Relaxed structures: AlAs0.25Sb0.75/CdS0.1875Se0.8125 on GaSb(110)

Each layer is strained to the substrate's lattice, and an alloy is one quasirandom cell.

A superlattice of the two layers (Al32As8Cd32S6Sb24Se26), relaxed in r2SCAN:
128
Lattice="8.6394 0 0 0 12.218 0 0 0 34.0072" pbc="T T T"
Al 4.214 0.077 1.028
Al 0.105 6.17 1.028
Al 0.095 0.154 1.146
As 2.135 4.747 1.144
Sb 6.492 4.729 1.123
Al 4.201 6.143 1.075
Sb 6.491 10.911 1.072
As 2.139 10.946 1.209
As 0.061 1.691 3.131
Sb 4.282 1.712 3.115
Al 2.063 3.231 3.108
Sb 0.055 7.875 3.093
Sb 4.257 7.875 3.109
Al 6.6 3.095 3.202
Al 6.475 9.335 3.172
Al 2.155 9.536 3.246
Al 0.119 0.209 5.178
Al 0.018 6.325 5.25
Al 4.303 6.296 5.242
Al 4.193 0.125 5.257
Sb 2.143 4.75 5.3
Sb 6.499 4.751 5.295
As 2.135 10.926 5.323
Sb 6.494 10.923 5.299
Sb 0.052 1.701 7.409
Sb 4.264 1.701 7.407
Al 6.481 3.188 7.44
Sb 0.055 7.863 7.41
Sb 4.263 7.86 7.408
Al 2.142 9.536 7.432
Al 2.153 3.324 7.541
Al 6.492 9.346 7.453
Al 4.206 0.099 9.52
Al 0.119 6.228 9.515
Al 4.195 6.205 9.525
As 2.136 10.921 9.548
Al 0.108 0.189 9.605
As 2.14 4.751 9.578
Sb 6.495 4.756 9.578
Sb 6.497 10.926 9.578
As 0.071 1.694 11.602
Sb 4.277 1.705 11.616
Al 2.069 3.233 11.583
Sb 0.061 7.864 11.614
Sb 4.256 7.866 11.597
Al 2.157 9.526 11.638
Al 6.599 3.083 11.662
Al 6.479 9.317 11.674
Al 0.117 0.22 13.631
Al 4.311 6.283 13.71
As 2.137 10.93 13.729
Al 4.197 0.136 13.753
Sb 2.146 4.74 13.804
Sb 6.498 4.741 13.769
Al 0.012 6.308 13.752
Sb 6.497 10.937 13.797
Sb 0.027 1.69 15.843
Sb 4.299 7.852 15.837
Al 2.145 9.417 15.752
Sb 4.293 1.691 15.897
Al 6.485 3.181 15.923
Sb 0.023 7.843 15.885
Al 6.494 9.343 15.942
Al 2.153 3.241 16.022
Cd 4.246 6.005 17.897
Se 2.145 10.55 17.929
S 2.141 4.428 17.995
Se 6.494 4.456 17.994
Cd 0.068 6.053 17.98
Cd 4.328 12.122 17.977
Cd 0.001 12.193 17.989
Se 6.502 10.538 18.056
Cd 2.104 2.833 20.068
Cd 6.542 2.794 20.111
Cd 6.539 8.849 20.141
Cd 2.102 8.892 20.063
S 0.014 1.354 20.165
Se 4.311 1.363 20.195
S 0.016 7.415 20.172
Se 4.306 7.417 20.159
Se 2.139 4.371 22.242
Se 6.504 4.387 22.235
Se 2.137 10.484 22.203
Se 6.503 10.491 22.239
Cd 0.009 12.077 22.247
Cd 4.314 5.882 22.307
Cd 0.011 5.951 22.263
Cd 4.313 12 22.315
Cd 6.486 2.863 24.405
Cd 2.153 8.986 24.396
Cd 6.485 8.957 24.408
Se 0.015 1.338 24.455
Se 4.303 1.346 24.459
Cd 2.15 2.918 24.467
Se 0.011 7.423 24.46
Se 4.307 7.421 24.464
S 2.137 4.373 26.579
Se 6.499 4.391 26.571
Cd 4.253 5.829 26.603
Cd 0.063 5.892 26.634
Se 2.137 10.479 26.594
Se 6.502 10.493 26.567
Cd 4.316 11.991 26.599
Cd 0.004 12.061 26.653
Cd 2.099 2.83 28.629
S 0.013 1.332 28.741
Se 4.309 1.345 28.727
Cd 6.542 2.79 28.68
S 0.01 7.409 28.703
Se 4.315 7.421 28.726
Cd 2.1 8.893 28.728
Cd 6.545 8.877 28.663
Se 2.138 4.368 30.793
Se 6.501 4.37 30.808
Cd 0.006 5.933 30.788
Se 6.51 10.466 30.79
Cd 0.013 12.047 30.828
Cd 4.313 11.955 30.834
Cd 4.313 5.871 30.871
Se 2.133 10.458 30.872
Se 0.06 1.381 33.046
Se 4.254 1.367 32.976
Se 0.062 7.477 32.987
Se 4.253 7.469 33.038
Cd 6.477 2.929 33.058
Cd 2.156 3.086 33.127
Cd 6.489 9.041 33.066
Cd 2.143 9.21 33.247
